Relaxed structures from a DFT study of Mo(PF3)4 adsorbed on Si-terminated Mo3Si(110)

They can include metastable forms and reference structures, such as a clean host or a free molecule. Learned potentials proposed many of the starting structures, and made any amorphous part.

A slab (F12Mo73P4Si36), relaxed in rev-vdW-DF2 with the first 48 atoms held:
125
Lattice="14.6733 0 0 -4.8911 13.8341 0 0 0 25" pbc="T T F"
Si 7.337 0 6
Si 3.261 1.153 6
Si -0.815 2.306 6
Si 9.782 3.459 6
Si 5.706 4.611 6
Si 1.63 5.764 6
Si -2.446 6.917 6
Si 8.152 8.07 6
Si 4.076 9.223 6
Si 0 10.376 6
Si -4.076 11.528 6
Si 6.522 12.681 6
Mo 0.815 0.288 6.865
Mo 9.782 0.865 6.865
Mo 7.337 2.594 6.865
Mo 1.63 3.17 6.865
Mo -0.815 4.9 6.865
Mo 8.152 5.476 6.865
Mo 5.706 7.205 6.865
Mo 0 7.782 6.865
Mo -2.446 9.511 6.865
Mo 6.521 10.087 6.865
Mo 4.076 11.817 6.865
Mo -1.63 12.393 6.865
Mo 5.299 0.576 7.729
Mo 12.635 0.576 7.729
Mo 4.484 2.882 7.729
Mo 11.82 2.882 7.729
Mo 3.668 5.188 7.729
Mo 11.005 5.188 7.729
Mo 2.853 7.493 7.729
Mo 10.19 7.493 7.729
Mo 2.038 9.799 7.729
Mo 9.375 9.799 7.729
Mo 1.223 12.105 7.729
Mo 8.559 12.105 7.729
Mo 8.152 0.288 8.594
Mo 2.446 0.865 8.594
Mo 0 2.594 8.594
Mo 8.967 3.17 8.594
Mo 6.522 4.9 8.594
Mo 0.815 5.476 8.594
Mo -1.63 7.205 8.594
Mo 7.337 7.782 8.594
Mo 4.891 9.511 8.594
Mo -0.815 10.087 8.594
Mo -3.261 11.817 8.594
Mo 5.706 12.393 8.594
Si 0.021 0.003 9.444
Si 10.584 1.147 9.433
Si 6.526 2.311 9.428
Si 2.441 3.454 9.428
Si -1.617 4.618 9.433
Si 8.946 5.762 9.444
Si 4.912 6.917 9.442
Si 0.798 8.067 9.436
Si -3.247 9.227 9.438
Si 7.323 10.372 9.438
Si 3.278 11.531 9.436
Si -0.836 12.681 9.442
Mo 4.165 1.472 10.336
Mo 12.944 1.982 10.312
Mo 10.696 3.783 10.312
Mo 4.801 4.293 10.335
Mo 2.543 6.09 10.305
Mo 11.314 6.592 10.322
Mo 9.06 8.391 10.322
Mo 3.167 8.898 10.316
Mo 0.909 10.701 10.316
Mo 9.689 11.208 10.322
Mo 7.436 13.007 10.322
Mo 1.533 13.509 10.306
Mo 1.229 1.73 11.153
Mo 8.566 1.729 11.152
Mo 0.401 4.035 11.152
Mo 7.738 4.034 11.153
Mo -0.415 6.342 11.155
Mo 6.922 6.333 11.188
Mo -1.228 8.649 11.163
Mo 6.118 8.644 11.165
Mo -2.042 10.955 11.165
Mo 5.304 10.95 11.163
Mo -2.846 13.266 11.188
Mo 4.491 13.257 11.155
Mo 11.344 1.417 12.113
Mo 5.859 2.05 12.098
Mo 3.108 3.715 12.097
Mo 12.297 4.348 12.113
Mo 9.706 6.024 12.115
Mo 4.138 6.67 12.104
Mo 1.562 8.332 12.105
Mo 10.668 8.958 12.115
Mo 8.082 10.641 12.115
Mo 2.514 11.267 12.105
Mo -0.062 12.929 12.105
Mo 9.043 13.575 12.115
Si 3.37 1.212 12.743
Si 13.776 2.279 12.673
Si 9.865 3.486 12.673
Si 5.598 4.553 12.741
Si 1.697 5.804 12.663
Si 12.148 6.888 12.69
Si 8.232 8.1 12.695
Si 3.997 9.202 12.686
Si 0.078 10.397 12.686
Si 10.518 11.498 12.695
Si 6.602 12.71 12.69
Si 2.379 13.795 12.663
Mo 4.483 2.886 14.592
F 1.018 2.75 15.046
F 7.948 3.026 15.044
F 4.359 6.226 15.331
F -0.281 13.383 15.344
P 6.602 2.3 15.448
P 2.365 3.474 15.448
F 7.168 0.817 15.505
F 1.801 4.959 15.505
P 3.939 0.932 15.767
P 5.028 4.843 15.761
F 6.518 5.38 15.846
F 2.449 0.395 15.851
F 6.741 2.547 17.011
F 2.227 3.229 17.011
F 4.269 0.81 17.31
F 4.695 4.972 17.302

A slab (F12Mo73P4Si36), relaxed in rev-vdW-DF2 with the first 48 atoms held:
125
Lattice="14.6733 0 0 -4.8911 13.8341 0 0 0 25" pbc="T T F"
Si 7.337 0 6
Si 3.261 1.153 6
Si -0.815 2.306 6
Si 9.782 3.459 6
Si 5.706 4.611 6
Si 1.63 5.764 6
Si -2.446 6.917 6
Si 8.152 8.07 6
Si 4.076 9.223 6
Si 0 10.376 6
Si -4.076 11.528 6
Si 6.522 12.681 6
Mo 0.815 0.288 6.865
Mo 9.782 0.865 6.865
Mo 7.337 2.594 6.865
Mo 1.63 3.17 6.865
Mo -0.815 4.9 6.865
Mo 8.152 5.476 6.865
Mo 5.706 7.205 6.865
Mo 0 7.782 6.865
Mo -2.446 9.511 6.865
Mo 6.521 10.087 6.865
Mo 4.076 11.817 6.865
Mo -1.63 12.393 6.865
Mo 5.299 0.576 7.729
Mo 12.635 0.576 7.729
Mo 4.484 2.882 7.729
Mo 11.82 2.882 7.729
Mo 3.668 5.188 7.729
Mo 11.005 5.188 7.729
Mo 2.853 7.493 7.729
Mo 10.19 7.493 7.729
Mo 2.038 9.799 7.729
Mo 9.375 9.799 7.729
Mo 1.223 12.105 7.729
Mo 8.559 12.105 7.729
Mo 8.152 0.288 8.594
Mo 2.446 0.865 8.594
Mo 0 2.594 8.594
Mo 8.967 3.17 8.594
Mo 6.522 4.9 8.594
Mo 0.815 5.476 8.594
Mo -1.63 7.205 8.594
Mo 7.337 7.782 8.594
Mo 4.891 9.511 8.594
Mo -0.815 10.087 8.594
Mo -3.261 11.817 8.594
Mo 5.706 12.393 8.594
Si 0.018 0.005 9.436
Si 10.588 1.151 9.43
Si 6.537 2.315 9.434
Si 2.43 3.45 9.434
Si -1.621 4.614 9.43
Si 8.949 5.76 9.436
Si 4.906 6.93 9.445
Si 0.81 8.07 9.429
Si -3.247 9.233 9.442
Si 7.323 10.366 9.442
Si 3.266 11.528 9.429
Si -0.83 12.668 9.445
Mo 4.173 1.469 10.315
Mo 12.946 1.98 10.319
Mo 10.694 3.784 10.319
Mo 4.794 4.295 10.315
Mo 2.547 6.087 10.306
Mo 11.31 6.596 10.315
Mo 9.057 8.394 10.326
Mo 3.172 8.899 10.335
Mo 0.904 10.7 10.335
Mo 9.692 11.205 10.326
Mo 7.439 13.003 10.315
Mo 1.529 13.512 10.306
Mo 8.57 1.743 11.148
Mo 0.397 4.022 11.148
Mo -0.417 6.333 11.146
Mo -1.224 8.643 11.148
Mo 5.3 10.955 11.148
Mo 4.493 13.265 11.146
Mo 1.221 1.718 11.16
Mo 7.747 4.046 11.16
Mo 6.926 6.349 11.169
Mo 6.103 8.65 11.19
Mo -2.027 10.948 11.19
Mo -2.85 13.25 11.169
Mo 11.339 1.417 12.11
Mo 5.78 2.045 12.099
Mo 3.187 3.719 12.099
Mo 12.301 4.348 12.11
Mo 9.712 6.03 12.116
Mo 4.141 6.645 12.129
Mo 1.495 8.275 12.104
Mo 10.672 8.96 12.116
Mo 8.077 10.639 12.116
Mo 2.581 11.323 12.104
Mo -0.065 12.953 12.129
Mo 9.037 13.568 12.116
Si 7.283 0.007 12.647
Si 1.684 5.757 12.647
Si 3.34 1.185 12.683
Si 13.78 2.274 12.689
Si 9.861 3.49 12.689
Si 5.627 4.579 12.683
Si 12.15 6.887 12.68
Si 8.233 8.099 12.7
Si 3.957 9.236 12.73
Si 0.119 10.362 12.73
Si 10.516 11.5 12.7
Si 6.599 12.712 12.68
Mo 2.038 9.799 14.573
F 3.936 6.854 14.923
F 0.14 12.744 14.922
F -0.731 7.948 15.305
F 4.807 11.65 15.305
P 2.659 7.685 15.438
P 1.416 11.914 15.438
F 1.657 6.466 15.586
F 2.419 13.132 15.586
P 0.074 9.239 15.738
P 4.001 10.36 15.738
F 5.24 9.374 15.814
F -1.165 10.224 15.813
F 3.101 7.676 16.963
F 0.974 11.922 16.962
F 0.145 8.898 17.282
F 3.931 10.701 17.282
